Relaxed surfaces of EuGdPd2P2 (P63/mmc)

Miller indices refer to the conventional cell with roughly a = 4.2 Å, c = 15.9 Å. A slab's termination, or an adsorbate's site, needn't be the most stable one. Unless it was free, the lattice is the bulk crystal's, which may come from another functional.

A (0001) slab (4 Eu, 4 Gd, 8 P and 8 Pd atoms), relaxed in r2SCAN:
24
Lattice="4.1569 0 0 0 7.2209 0 0 0 31.4221" pbc="T T F"
Eu 2.078 3.533 8.008
P 0 4.824 9.719
Pd 2.078 6.029 9.733
P 2.078 1.19 9.848
Pd 0 2.392 9.842
Gd 2.078 3.634 11.729
Gd 0 7.201 11.667
Pd 0 2.404 13.589
Pd 2.078 6.024 13.601
P 2.078 1.203 13.703
P 0 4.815 13.674
Eu 0 0.007 15.709
Eu 2.078 3.604 15.712
P 0 2.408 17.717
P 2.078 6.016 17.749
Pd 2.078 1.206 17.832
Pd 0 4.807 17.821
Gd 0 7.198 19.692
Gd 2.078 3.63 19.755
Pd 2.078 1.219 21.578
P 0 2.421 21.573
Pd 0 4.802 21.689
P 2.078 6.008 21.704
Eu 0 0.08 23.413

A (0001) slab (4 Eu, 4 Gd, 8 P and 8 Pd atoms), relaxed in r2SCAN with the first 12 atoms held:
24
Lattice="4.1569 0 0 0 7.2209 0 0 0 29.3929" pbc="T T F"
Gd 0 0.004 11.721
Gd 2.078 3.614 11.721
Pd 0 2.409 13.601
Pd 2.078 6.019 13.601
P 2.078 1.203 13.682
P 0 4.813 13.682
Eu 0 0 15.711
Eu 2.078 3.61 15.711
P 0 2.408 17.74
P 2.078 6.018 17.74
Pd 2.078 1.202 17.821
Pd 0 4.812 17.821
Eu 2.078 3.595 7.891
Eu 0 7.205 7.891
P 2.078 1.197 9.693
P 0 4.807 9.693
Pd 0 2.401 9.865
Pd 2.078 6.012 9.865
Gd 2.078 3.609 19.802
Gd 0 7.22 19.802
P 0 2.404 21.504
P 2.078 6.014 21.504
Pd 2.078 1.202 21.773
Pd 0 4.813 21.773

A (10-14) slab (8 Eu, 8 Gd, 16 P and 16 Pd atoms), relaxed in r2SCAN:
48
Lattice="4.1569 0 0 0 21.5257 0 0 0 24.5413" pbc="T T F"
Pd 2.078 12.295 7.753
P 2.078 1.368 7.941
P 0 6.463 8.044
Pd 0 17.428 7.951
Eu 0 9.714 8.303
Eu 0 20.632 8.267
Gd 2.078 4.416 8.374
Gd 2.078 15.203 8.502
Pd 0 2.205 8.588
P 0 12.866 8.588
Pd 2.078 7.423 8.661
P 2.078 18.118 8.679
Pd 0 14.438 10.408
P 0 3.622 10.514
P 2.078 9.002 10.473
Pd 2.078 19.678 10.483
Eu 2.078 1.362 10.946
Gd 0 6.764 10.943
Eu 2.078 12.104 10.894
Gd 0 17.494 10.952
Pd 2.078 4.547 11.318
Pd 0 9.767 11.416
P 2.078 15.23 11.396
P 0 20.525 11.408
P 2.078 6.121 13.133
P 0 11.416 13.145
Pd 2.078 16.879 13.125
Pd 0 0.572 13.223
Eu 0 3.758 13.595
Gd 2.078 9.151 13.589
Eu 0 14.542 13.647
Gd 2.078 19.881 13.599
P 2.078 1.498 14.027
Pd 0 6.967 14.058
Pd 2.078 12.207 14.133
P 0 17.643 14.068
P 0 8.527 15.862
Pd 0 19.222 15.88
Pd 2.078 2.915 15.953
Gd 0 11.443 16.038
P 2.078 13.78 15.953
Gd 0 0.704 16.167
Eu 2.078 16.932 16.239
Eu 2.078 6.014 16.274
P 2.078 20.182 16.497
P 0 3.752 16.6
Pd 2.078 9.217 16.59
Pd 0 14.349 16.788

A (11-28) slab (16 Eu, 16 Gd, 32 P and 32 Pd atoms), relaxed in r2SCAN:
96
Lattice="7.2209 0 0 0 23.0492 0 0 0 25.7014" pbc="T T F"
Pd 2.461 3.838 7.823
Pd 4.759 15.363 7.823
P 4.745 4.239 7.903
Eu 3.73 7.022 7.899
P 2.411 10.168 7.944
P 2.476 15.764 7.903
Eu 3.491 18.547 7.899
P 4.81 21.692 7.944
Gd 3.741 1.214 8.06
Pd 4.749 9.876 8.085
Gd 3.48 12.738 8.06
Pd 2.472 21.4 8.085
Pd 6.007 2.587 9.065
Pd 1.294 8.431 9.144
Pd 1.214 14.112 9.065
Pd 5.926 19.956 9.144
P 1.144 2.463 9.185
Eu 7.212 5.456 9.241
P 6.077 13.988 9.185
Eu 0.008 16.981 9.241
P 6.147 8.425 9.317
Gd 0.059 11.203 9.318
P 1.074 19.95 9.317
Gd 7.162 22.728 9.318
Pd 2.414 1.062 10.628
Pd 4.807 12.587 10.628
Eu 3.59 4.037 10.708
P 2.412 6.961 10.71
Pd 4.838 6.997 10.746
Gd 3.593 9.79 10.742
Eu 3.631 15.562 10.708
Pd 2.382 18.522 10.746
P 4.809 18.486 10.71
Gd 3.628 21.314 10.742
P 4.841 1.209 10.751
P 2.38 12.733 10.751
Eu 0.003 2.535 12.107
Gd 0.027 8.297 12.113
Pd 1.191 11.118 12.059
P 5.995 11.126 12.122
Eu 7.218 14.06 12.107
Gd 7.194 19.822 12.113
Pd 6.029 22.643 12.059
P 1.226 22.65 12.122
P 6.009 5.424 12.152
Pd 1.202 5.512 12.166
P 1.212 16.949 12.152
Pd 6.019 17.037 12.166
Pd 4.813 9.571 13.536
Pd 2.408 21.096 13.536
Eu 3.607 1.023 13.595
P 2.385 3.957 13.58
Pd 4.802 3.964 13.643
Gd 3.637 6.785 13.588
P 2.398 9.658 13.55
Eu 3.614 12.548 13.595
Pd 2.419 15.489 13.643
P 4.836 15.482 13.58
Gd 3.584 18.31 13.588
P 4.823 21.183 13.55
P 5.99 2.349 14.951
Gd 7.203 5.293 14.96
Pd 1.228 8.085 14.955
P 6.022 8.122 14.993
Eu 7.201 11.046 14.994
P 1.231 13.874 14.951
Gd 0.018 16.818 14.96
P 1.199 19.646 14.993
Pd 5.993 19.61 14.955
Eu 0.02 22.571 14.994
Pd 1.196 2.497 15.074
Pd 6.025 14.021 15.074
Gd 3.669 3.879 16.384
P 2.536 6.658 16.385
Gd 3.552 15.404 16.384
P 4.685 18.182 16.385
P 2.466 1.095 16.516
Eu 3.601 9.626 16.461
P 4.755 12.62 16.516
Eu 3.62 21.151 16.461
Pd 4.823 0.971 16.637
Pd 4.904 6.651 16.557
Pd 2.398 12.496 16.637
Pd 2.316 18.176 16.557
Gd 7.089 2.344 17.642
Pd 1.138 5.207 17.617
Gd 0.132 13.869 17.642
Pd 6.083 16.732 17.617
P 6.021 4.915 17.758
Eu 0.12 8.061 17.803
P 1.134 10.844 17.798
P 1.2 16.44 17.758
Eu 7.101 19.585 17.803
P 6.087 22.369 17.798
Pd 6.071 11.244 17.879
Pd 1.15 22.769 17.879

A (10-13) slab (16 Eu, 16 Gd, 32 P and 32 Pd atoms), relaxed in r2SCAN with the first 36 atoms held:
96
Lattice="8.3319 0 0 -2.1101 19.2769 0 0 0 26.8937" pbc="T T F"
Pd 2.088 14.291 11.588
Pd 6.254 14.291 11.588
Gd 0.003 16.521 11.648
Gd 4.169 16.521 11.648
P 2.079 18.819 11.752
P 6.245 18.819 11.752
P 0.013 8.844 12.25
P 4.179 8.844 12.25
Eu 2.092 11.198 12.393
Eu 6.258 11.198 12.393
P 0.005 13.551 12.536
P 4.171 13.551 12.536
P 2.105 3.576 13.033
P 6.271 3.576 13.033
Gd 0.015 5.874 13.137
Gd 4.181 5.874 13.137
Pd 2.096 8.104 13.197
Pd 6.262 8.104 13.197
Pd 2.088 17.405 13.696
Pd 6.254 17.405 13.696
Eu 2.11 0.549 13.884
Eu 6.276 0.549 13.884
Pd 0.022 2.97 14.072
Pd 4.188 2.97 14.072
Pd 0.014 12.271 14.571
Pd 4.18 12.271 14.571
Gd 2.095 14.501 14.631
Gd 6.261 14.501 14.631
P 0.005 16.8 14.735
P 4.171 16.8 14.735
P 2.105 6.824 15.233
P 6.271 6.824 15.233
Eu 0.018 9.178 15.376
Eu 4.184 9.178 15.376
P 2.097 11.532 15.519
P 6.263 11.532 15.519
Pd 0.019 1.917 7.772
Pd 4.185 1.917 7.772
Eu 2.094 4.463 8.091
Eu 6.26 4.463 8.091
Pd 0.009 7.115 8.303
Pd 4.175 7.115 8.303
P 2.102 1.497 8.679
P 6.268 1.497 8.679
Pd 0 16.158 8.698
Pd 4.166 16.158 8.698
Gd 2.079 18.422 8.918
Gd 6.245 18.422 8.918
P 2.088 10.813 9.397
P 6.254 10.813 9.397
Eu 0.003 13.066 9.464
Eu 4.169 13.066 9.464
P 2.083 15.559 9.52
P 6.249 15.559 9.52
P 0.014 5.541 9.99
P 4.18 5.541 9.99
Pd 0.005 10.038 10.127
Pd 4.171 10.038 10.127
Gd 2.091 7.927 10.233
Gd 6.257 7.927 10.233
Pd 2.105 0.195 10.685
Pd 6.271 0.195 10.685
Eu 0.018 2.57 10.903
Eu 4.184 2.57 10.903
Pd 2.098 5.018 11.097
Pd 6.264 5.018 11.097
P 0.032 1.568 15.948
P 4.198 1.568 15.948
Gd 2.107 3.878 16.142
Gd 6.273 3.878 16.142
Pd 0.023 6.115 16.257
Pd 4.189 6.115 16.257
Pd 0.013 15.464 16.747
Pd 4.179 15.464 16.747
Pd 2.116 0.972 16.903
Pd 6.282 0.972 16.903
Eu 2.093 17.769 17.279
Eu 6.259 17.769 17.279
Gd 0.019 12.567 17.51
Gd 4.185 12.567 17.51
P 2.097 14.645 17.536
P 6.263 14.645 17.536
Pd 2.106 10.356 17.602
Pd 6.272 10.356 17.602
P 0.027 4.804 18.255
P 4.193 4.804 18.255
Eu 2.108 7.326 18.343
Eu 6.274 7.326 18.343
P 0.023 9.616 18.346
P 4.189 9.616 18.346
Gd 0.034 1.866 18.902
Gd 4.2 1.866 18.902
P 0.008 19.254 19.049
P 4.174 19.254 19.049
Pd 2.111 4.293 19.125
Pd 6.277 4.293 19.125
